Relaxed structures: amorphous Ge47Ag5Te48

A learned potential made each cell by melting and quenching, and DFT then relaxed it at 0 K.

A cell of the glass, with its volume free (Ag4Ge46Te47), relaxed in r2SCAN+rVV10:
97
Lattice="14.125 0 0 0 14.125 0 0 0 14.125" pbc="T T T"
Ge 1.869 9.716 0.13
Te 1.584 2.708 0.201
Ge 13.066 12.045 0.264
Te 8.48 1.489 0.536
Ag 9.683 7.192 0.491
Te 10.35 11.713 0.87
Te 5.256 4.642 0.984
Te 2.504 12.158 1.196
Ag 13.689 4.337 1.447
Te 4.806 8.675 1.415
Ge 7.153 9.825 1.623
Te 1.766 6.259 1.712
Te 10.755 3.977 1.932
Te 12.144 8.13 1.885
Ge 0.646 8.555 1.965
Te 6.394 12.418 1.995
Te 12.989 0.4 2.162
Ag 4.971 1.019 2.326
Ge 0.224 11.744 2.659
Te 8.372 6.601 2.92
Ge 9.051 0.718 3.03
Ge 10.689 10.101 2.962
Ge 3.972 10.769 3.343
Ge 11.201 1.912 3.492
Ge 5.288 7.064 3.604
Ge 8.606 12.448 3.613
Te 2.678 1.679 3.728
Te 7.043 2.26 3.776
Ge 8.401 9.108 3.752
Ge 10.928 5.929 3.891
Ge 1.166 13.61 4.237
Te 13.725 4.417 4.266
Te 1.551 9.548 4.279
Ge 2.882 7.052 4.487
Te 11.879 11.576 4.801
Ge 2.118 4.636 5.049
Te 5.983 9.17 5.179
Ge 12.295 2.62 5.716
Te 3.128 12.502 5.728
Te 5.382 4.573 5.828
Te 7.054 12.786 5.839
Ge 6.197 1.208 6.046
Te 9.728 4.51 6.041
Te 13.075 7.57 6.075
Ge 3.659 0.956 6.162
Te 13.759 0.384 6.284
Te 9.341 8.808 6.55
Ge 11.753 9.813 6.75
Ge 7.477 5.816 6.975
Te 3.526 8.008 6.957
Ge 10.721 6.63 7.408
Ge 9.307 12.383 7.355
Te 9.994 0.854 7.524
Ag 1.541 1.913 7.485
Te 1.66 4.77 7.661
Ge 0.89 7.872 8.026
Ge 7.613 1.835 8.053
Ge 4.259 5.571 8.123
Te 0.59 10.58 8.435
Te 4.739 11.283 8.433
Ge 3.923 1.851 8.777
Ge 12.102 10.855 9.031
Te 7.6 4.202 9.199
Te 12.332 4.735 9.321
Ge 4.355 13.593 9.623
Ge 8.203 12.36 9.679
Ge 9.918 6.151 9.882
Te 7.136 8.158 9.862
Ge 13.652 6.966 9.955
Ge 11.757 0.087 10.101
Te 6.842 0.46 10.26
Te 1.666 1.61 10.32
Ge 6.443 10.69 10.319
Te 11.523 8.543 10.446
Te 3.164 8.456 10.63
Ge 1.837 10.785 10.876
Te 10.403 2.224 11.311
Te 4.392 4.386 11.331
Te 10.147 12.456 11.45
Ge 12.812 3.425 11.766
Ge 1.759 3.801 11.893
Ge 3.257 12.975 11.871
Ge 0.719 6.169 12.015
Te 13.645 13.732 12.293
Ge 6.976 7.403 12.392
Te 8.724 5.464 12.589
Te 13.934 9.939 12.574
Te 5.107 11.108 12.58
Ge 6.244 3.079 13.101
Ge 2.588 7.518 13.062
Ge 4.778 6.307 13.163
Te 12.609 5.665 13.29
Ge 10.683 0.547 13.419
Te 8.397 9.46 13.432
Ge 6.942 13.288 13.55
Te 4.741 0.809 13.659
Ge 13.189 1.788 13.913

A cell of the glass, with its volume free (Ag6Ge47Te48), relaxed in r2SCAN+rVV10:
101
Lattice="14.4456 0 0 0 14.4456 0 0 0 14.4456" pbc="T T T"
Ge 7.281 4.027 0.116
Te 6.713 1.482 0.248
Te 2.714 4.144 0.309
Te 10.528 9.432 0.325
Ge 9.544 0.77 0.407
Ge 1.579 1.795 0.443
Te 5.896 11.774 0.861
Te 1.657 12.572 1.023
Te 12.524 0.427 1.071
Ge 11.918 11.59 1.265
Ge 0.779 5.673 1.486
Ge 12.056 3.051 1.576
Ge 5.01 9.368 1.582
Ge 7.796 6.917 1.935
Ge 2.587 8.898 2.034
Ge 4.007 13.374 2.025
Te 6.007 4.99 2.156
Ag 4.915 1.379 2.281
Ge 9.631 3.245 2.402
Ge 0.784 1.196 2.816
Te 13.27 9.733 2.763
Te 10.047 12.716 3.063
Te 14.07 3.649 3.198
Ge 1.538 10.776 3.346
Te 10.021 5.785 3.414
Te 2.564 6.612 3.373
Ge 7.373 11.734 3.374
Te 6.538 8.597 3.591
Ge 11.039 8.661 3.766
Te 3.036 1.863 4.208
Te 6.803 14.282 4.225
Te 3.848 11.981 4.31
Te 10.648 1.809 4.359
Ge 14.275 7.274 4.682
Ge 10.3 10.82 4.845
Te 0.132 13.457 4.861
Ge 7.094 5.884 5.241
Te 7.018 3.082 5.552
Ag 2.984 4.233 5.682
Te 1.353 9.251 5.784
Ge 2.64 14.035 5.85
Ge 10.764 5.489 6.028
Te 11.947 7.904 6.243
Te 8.062 10.743 6.22
Ge 11.869 14.035 6.29
Ge 9.457 2.634 6.643
Te 0.532 5.338 6.62
Ge 7.363 13.305 6.568
Te 4.785 6.096 6.701
Ge 0.133 11.468 6.729
Ge 12.654 3.647 6.788
Te 11.862 11.391 6.944
Te 4.35 10.634 7.438
Te 8.681 6.432 7.518
Te 9.277 0.19 7.823
Te 0.38 1.811 7.814
Ge 5.994 4.024 7.827
Te 3.981 2.288 7.982
Ge 5.656 12.721 8.31
Ge 13.425 14.095 8.27
Ge 8.127 4.305 9.147
Te 11.678 4.541 9.196
Ge 0.857 6.187 9.18
Ag 12.055 7.362 9.185
Ge 0.535 12.252 9.164
Ge 4.202 14.318 9.627
Te 0.069 8.551 9.713
Ge 3.884 9.247 9.711
Te 7.648 11.898 9.854
Te 6.638 8.676 10.141
Te 3.216 5.774 10.298
Ge 0.778 2.305 10.373
Ge 3.133 3.102 10.387
Ge 13.978 4.466 10.382
Ge 12.78 11.831 10.515
Te 12.055 14.439 10.515
Te 10.927 9.84 10.594
Te 6.45 1.044 10.657
Ge 7.146 6.014 10.733
Te 3.877 11.418 11.378
Ge 0.372 0.036 11.482
Te 9.442 6.546 12
Ge 6.883 13.216 12.16
Ge 4.645 2.213 12.263
Ge 6.189 10.175 12.445
Te 5.628 4.771 12.559
Te 13.387 5.619 12.667
Ag 1.864 5.904 12.733
Ge 9.055 10.456 12.703
Te 10.133 2.581 12.765
Ge 12.585 8.992 12.764
Te 9.566 13.196 12.893
Te 13.604 11.526 12.985
Ag 1.926 10.882 13.156
Te 3.016 0.133 13.387
Ge 14.046 1.322 13.504
Ge 12.599 3.292 13.614
Te 5.386 7.975 13.848
Ag 8.137 7.918 14.01
Ge 9.657 4.909 14.179
Te 1.467 8.344 14.187

A cell of the glass, with its volume free (Ag4Ge46Te47), relaxed in r2SCAN+rVV10:
97
Lattice="14.3206 0 0 0 14.3206 0 0 0 14.3206" pbc="T T T"
Te 12.669 11.649 0.139
Ge 6.271 6.578 0.345
Te 1.202 2.297 0.395
Ge 0.833 4.896 0.714
Ge 9.472 1.828 0.877
Te 5.748 12.404 1.198
Ge 11.585 13.763 1.256
Ag 3.813 2.217 1.365
Ge 2.444 9.858 1.366
Te 9.398 4.36 1.542
Te 1.793 12.423 1.486
Ge 6.781 4.488 1.557
Ge 2.772 6.392 1.582
Ge 6.883 8.442 1.879
Ge 4.937 10.021 1.877
Ge 9.124 13.857 1.984
Te 10.651 7.881 2.088
Ge 12.99 9.453 2.11
Te 13.029 4.839 2.284
Ge 8.912 9.842 2.3
Ge 4.02 14.017 2.406
Te 13.506 0.294 2.866
Te 3.463 4.376 3.194
Te 1.483 8.176 3.241
Te 6.524 1.266 3.301
Ge 11.739 2.273 3.485
Ge 6.109 4.148 3.93
Te 6.741 7.09 4.1
Ge 0.07 5.893 4.329
Ge 9.562 6.551 4.415
Te 12.407 10.957 4.413
Te 4.478 10.057 4.468
Ge 3.788 12.558 4.507
Te 10.19 14.247 4.482
Ge 9.515 11.223 4.58
Te 1.775 1.745 4.736
Ge 7.763 0.383 5.385
Ge 0.372 3.749 5.588
Ge 14.217 0.089 5.771
Te 12.289 6.412 5.946
Te 12.339 2.767 6.086
Te 9.33 8.811 6.112
Te 1.726 12.305 6.078
Te 6.834 12.371 6.104
Ge 11.98 9.013 6.252
Te 4.68 2.009 6.677
Te 8.685 4.119 6.785
Te 5.059 5.834 6.771
Ag 4.274 13.419 6.921
Ge 1.358 7.167 7.04
Ge 7.277 1.982 7.214
Ge 12.835 13.008 7.867
Te 1.136 4.642 7.99
Te 10.495 0.016 8.183
Ge 3.542 7.374 8.204
Ge 3.922 3.933 8.445
Ge 7.346 5.833 8.405
Ag 8.31 12.688 8.403
Te 14.268 0.959 8.56
Te 4.559 9.739 8.566
Ge 12.725 9.482 8.652
Te 0.6 8.303 9.438
Ge 2.12 10.73 9.531
Ge 7.124 1.64 9.691
Te 4.003 13.241 9.688
Te 11.432 5.395 9.811
Ge 11.246 7.969 9.951
Te 8.935 9.267 10.004
Te 6.104 4.051 10.115
Ge 1.836 0.299 10.228
Te 13.121 11.574 10.228
Ge 5.801 7.943 10.561
Te 3.453 6.415 10.707
Ge 11.013 0.548 10.813
Te 9.256 2.614 11.03
Te 7.43 12.285 10.978
Te 2.831 2.538 11.088
Ge 5.879 0.124 11.375
Ge 2.738 10.614 12.055
Ge 0.269 2.61 12.169
Ge 9.457 13.492 12.213
Te 0.433 13.665 12.245
Te 0.088 5.424 12.531
Te 7.756 6.249 12.525
Ge 10.791 11.349 12.535
Ge 11.616 5.327 12.557
Te 11.718 8.164 12.597
Ge 9.045 8.527 12.552
Te 5.051 9.423 12.789
Ag 3.973 0.842 13.17
Ge 8.11 1.346 13.165
Ge 2.807 12.862 13.309
Te 1.183 9.057 13.514
Ge 4.003 6.976 13.594
Te 11.74 1.489 13.828
Te 5.885 2.921 13.904
Te 8.604 10.699 14.082

A cell of the glass, with its volume free (Ag6Ge47Te48), relaxed in r2SCAN+rVV10:
101
Lattice="14.4405 0 0 0 14.4405 0 0 0 14.4405" pbc="T T T"
Te 6.882 11.553 0.071
Te 12.834 1.587 0.197
Ag 8.23 8.164 0.347
Ge 2.289 4.514 0.41
Te 10.934 12.495 0.851
Ge 2.949 12.567 0.853
Ge 0.453 9.472 1.279
Te 0.493 12.22 1.767
Te 2.425 1.772 1.856
Te 0.108 5.11 1.939
Te 10.554 7.046 1.885
Ge 10.446 4.461 2.03
Ge 4.978 2.786 2.108
Ge 8.827 1.253 2.328
Te 4.118 5.356 2.303
Te 6.434 8.322 2.393
Te 7.954 3.826 2.513
Te 6.58 14.35 2.845
Te 3.954 11.279 2.972
Ge 13.838 2.284 3.075
Te 12.938 9.529 3.253
Ge 6.714 10.906 3.304
Ge 8.468 7.123 3.685
Te 12.377 14.151 3.81
Te 2.25 7.955 3.983
Te 11.724 3.649 4.199
Ge 2.189 5.133 4.218
Ge 5.184 1.625 4.362
Ge 10.296 1.283 4.634
Ag 2.677 1.168 4.735
Ge 2.751 13.013 4.825
Ge 11.716 7.18 4.915
Ag 8.33 4.867 5.07
Ge 0.276 9.403 5.128
Te 9.604 9.081 5.172
Ge 5.816 5.853 5.553
Ge 4.338 7.897 5.68
Te 0.478 2.422 5.763
Te 5.538 10.234 5.791
Ge 13.403 0.331 6.15
Ge 1.241 11.466 6.099
Te 6.944 2.403 6.243
Te 3.707 4.466 6.341
Te 8.07 12.913 6.475
Te 10.268 5.554 6.924
Te 13.423 8.12 7.032
Te 11.688 11.576 7.001
Ge 4.033 13.572 7.024
Te 11.325 1.381 7.336
Ge 6.27 0.179 7.433
Ge 8.946 7.739 7.401
Ge 14.023 12.755 7.469
Ge 0.913 6.155 7.579
Te 6.572 6.809 7.975
Te 3.084 7.85 8.058
Ge 2.211 10.344 8.1
Ge 7.07 10.997 8.136
Te 2.41 0.841 8.327
Ge 10.077 13.606 8.421
Ge 9 9.605 9.037
Te 4.262 11.754 9.056
Ge 11.405 10.283 9.34
Ge 12.717 4.766 9.371
Te 8.937 1.853 9.749
Ge 6.885 0.325 9.857
Ge 0.008 12.978 10.005
Te 5.779 3.69 10.192
Te 0.398 6.279 10.275
Ag 13.04 8.523 10.318
Te 0.746 10.349 10.282
Te 2.983 4.514 10.417
Ge 3.394 0.092 10.635
Te 13.466 2.413 10.587
Te 7.514 12.366 10.604
Ge 8.679 5.938 10.655
Ag 11.26 0.753 10.845
Te 11.96 12.398 10.947
Ge 8.155 8.389 11.017
Te 11.361 6.352 11.175
Te 5.47 8.63 11.327
Ge 5.363 1.325 11.529
Ge 4.209 6.219 12.068
Ge 9.621 3.435 12.466
Te 1.607 0.235 12.56
Ge 5.433 12.908 12.74
Ge 5.692 4.34 12.824
Te 9.731 9.393 12.882
Ge 0.239 2.861 12.967
Te 3.248 11.171 13.042
Ge 9.178 12.046 13.17
Te 8.038 5.557 13.327
Ge 10.717 14.426 13.347
Te 13.202 9.484 13.609
Te 2.529 7.381 13.653
Te 13.209 5.57 13.838
Ge 13.287 12.165 13.783
Te 8.448 1.393 13.976
Ge 4.838 9.156 14.015
Ag 5.604 2.074 14.09
Ge 11.372 3.751 14.291
Ge 3.644 0.345 14.391

A cell of the glass, with its volume free (Ag4Ge47Te48), relaxed in r2SCAN+rVV10:
99
Lattice="14.2874 0 0 0 14.2874 0 0 0 14.2874" pbc="T T T"
Te 12.873 10.743 0.692
Te 9.51 8.491 0.778
Te 5.125 3.416 0.994
Ge 7.388 13.959 0.953
Ge 11.211 2.629 1.228
Ge 13.489 4.034 1.178
Ge 6.83 9.443 1.269
Ge 14.113 0.355 1.364
Ge 5.051 0.704 1.379
Ge 1.192 7.884 1.675
Ge 3.698 7.874 1.69
Ge 10.257 11.011 1.683
Ag 1.438 12.552 1.692
Ge 7.563 4.003 2.003
Te 4.181 10.411 2.177
Te 0.594 5.571 2.868
Te 0.215 10.198 2.894
Te 8.26 1.708 2.993
Te 7.582 12.126 2.989
Te 3.55 13.798 3.145
Ge 6.784 7.912 3.247
Te 10.748 5.528 3.266
Te 13.953 2.145 3.442
Te 11.396 13.68 3.392
Ge 8.183 5.903 3.542
Ge 12.453 7.878 3.618
Te 4.604 6.402 3.665
Ge 11.097 2.173 3.793
Te 10.314 9.568 4.136
Ge 2.52 1.528 4.627
Ge 9.112 13.489 4.844
Ge 4.469 10.842 4.878
Te 4.769 3.08 5.347
Ge 13.445 13.798 5.27
Ge 6.894 1.308 5.605
Te 6.608 9.22 5.579
Ge 1.579 6.771 5.834
Te 2.187 9.554 5.789
Ge 7.562 5.589 5.909
Ge 10.311 11.573 5.98
Ge 11.686 5.161 6.215
Te 13.212 7.484 6.253
Te 8.678 3.262 6.512
Te 1.049 3.58 6.568
Ge 5.042 13.08 6.592
Ge 5.477 6.973 6.725
Te 2.483 14.044 6.737
Te 11.887 1.189 6.758
Te 12.744 11.511 6.843
Te 9.681 6.93 6.928
Ge 3.829 2.148 7.781
Ge 13.529 2.665 8.225
Ge 1.686 5.635 8.179
Te 8.669 11.761 8.172
Te 6.202 0.76 8.322
Ge 2.662 9.95 8.351
Te 4.969 11.153 8.543
Ge 12.085 4.611 8.771
Ag 12.878 13.604 8.801
Te 4.125 4.896 9.011
Ge 7.891 3.426 9.178
Ge 8.584 5.915 9.196
Te 6.706 7.782 9.264
Te 1 11.807 9.364
Ge 9.004 9.412 9.466
Te 14.024 8.451 9.783
Ge 10.536 13.097 9.786
Ge 14.074 5.774 9.859
Ge 2.532 7.949 9.939
Te 10.448 2.714 9.964
Te 0.303 1.198 10.194
Ag 11.36 9.017 10.571
Ge 3.198 12.265 10.886
Ge 6.28 13.297 10.924
Te 10.189 6.617 11.194
Te 4.577 1.208 11.393
Ge 3.924 4.048 11.564
Te 8.807 14.277 11.604
Te 7.659 10.262 11.674
Te 11.559 11.437 11.756
Te 6.504 4.717 11.875
Te 3.268 9.694 11.922
Ge 0.367 4.799 12.032
Ge 0.531 10.066 12.005
Ag 11.297 4.099 12.136
Ge 13.427 2.494 12.28
Ge 8.194 7.838 12.805
Te 2.477 6.1 13.016
Ge 9.256 11.987 13.146
Ge 6.814 2.401 13.196
Te 1.536 13.103 13.165
Te 5.603 12.313 13.516
Te 12.851 6.119 13.636
Ge 0.552 7.961 13.559
Ge 3.839 14.273 13.623
Te 11.871 0.497 14.072
Te 1.025 2.408 14.242
Te 9.221 3.981 14.189
Te 5.672 7.333 14.193

A cell of the glass, with its volume free (Ag6Ge47Te48), relaxed in r2SCAN+rVV10:
101
Lattice="14.3578 0 0 0 14.3578 0 0 0 14.3578" pbc="T T T"
Ge 14.081 2.474 0.138
Te 8.934 8.106 0.21
Ge 5.599 11.127 0.421
Ge 3.705 1.049 0.474
Ag 8.391 0.721 0.592
Ge 2.61 4.838 0.577
Te 12.284 10.105 0.876
Ag 6.803 6.53 1.025
Ge 10.39 3.904 1.153
Ge 2.666 8.891 1.156
Ge 12.006 12.689 1.487
Te 11.993 1.955 1.887
Te 0.485 4.465 1.943
Te 5.218 8.729 1.871
Te 8.03 3.167 2.078
Te 4.726 4.565 2.115
Ge 9.75 13.641 2.166
Te 8.154 11.405 2.294
Ge 10.021 9.247 2.427
Te 10.88 6.099 2.558
Ge 3.843 2.073 2.744
Te 3.205 11.901 2.817
Ge 8.229 5.793 3.2
Te 13.937 13.416 3.212
Te 1.509 7.759 3.3
Ge 0.674 10.655 3.548
Te 5.781 0.648 3.822
Ge 4.499 9.982 4.097
Ge 1.792 2.779 4.161
Ag 9.143 2.2 4.416
Ge 6.832 10.724 4.549
Ge 13.318 2.578 4.584
Te 9.954 13.952 4.808
Te 8.005 8.43 5.014
Ge 4.128 13.282 5.04
Te 11.945 9.994 5.117
Ge 12.507 0.187 5.281
Te 11.087 3.886 5.395
Ge 5.613 6.719 5.447
Ge 11.336 7.153 5.432
Ge 2.979 8.434 5.508
Te 1.97 0.328 5.593
Ge 7.747 5.343 5.73
Te 3.452 4.369 5.78
Te 13.892 6.708 6.057
Te 1.448 10.65 6.154
Ge 4.515 1.916 6.594
Te 7.525 11.818 6.785
Ge 10.702 11.689 6.945
Te 7.095 3.045 7.039
Ge 13.61 9.189 7.181
Ge 11.618 2.048 7.253
Te 14.196 2.92 7.374
Ge 5.327 13.309 7.376
Te 13.19 12.979 7.505
Ge 2.583 6.246 7.663
Te 9.509 6.322 7.655
Ge 8.333 8.827 7.945
Te 5.256 6.971 8.131
Ge 1.388 0.656 8.429
Te 4.015 11.314 8.686
Te 8.783 14.058 8.846
Te 10.699 9.892 8.989
Ge 5.872 4.459 9.1
Te 3.759 1.78 9.289
Ag 6.246 0.518 9.451
Te 10.826 3.346 9.552
Te 12.917 6.701 9.655
Ge 8.333 4.554 9.865
Ge 1.114 7.542 9.944
Ge 2.217 13.092 10.047
Ge 12.441 13.985 10.02
Ge 13.782 4.092 10.178
Te 2.164 4.989 10.184
Ag 8.718 11.626 10.177
Ge 10.354 0.917 10.541
Te 0.496 11.05 10.604
Ge 5.78 11.672 10.716
Te 7.108 9.299 10.802
Te 0.128 0.996 10.935
Te 7.181 2.488 11.412
Ag 11.163 7.856 11.424
Ge 12.608 12.048 11.628
Te 9.101 5.953 12
Ge 3.703 13.217 12.293
Ge 11.251 10.134 12.623
Te 3.888 10.456 12.612
Ge 9.316 1.55 12.728
Te 0.801 7.72 12.661
Te 5.372 6.397 12.821
Te 3.103 2.994 13.046
Ge 10.41 3.841 13.031
Te 12.942 4.487 12.962
Te 9.315 11.938 13.06
Ge 7.513 10.027 13.397
Ge 1.228 10.359 13.422
Te 12.613 13.883 13.564
Ge 5.731 3.774 13.735
Ge 3.034 7.006 13.925
Te 5.874 14.166 14.014
Te 1.85 13.705 14.213
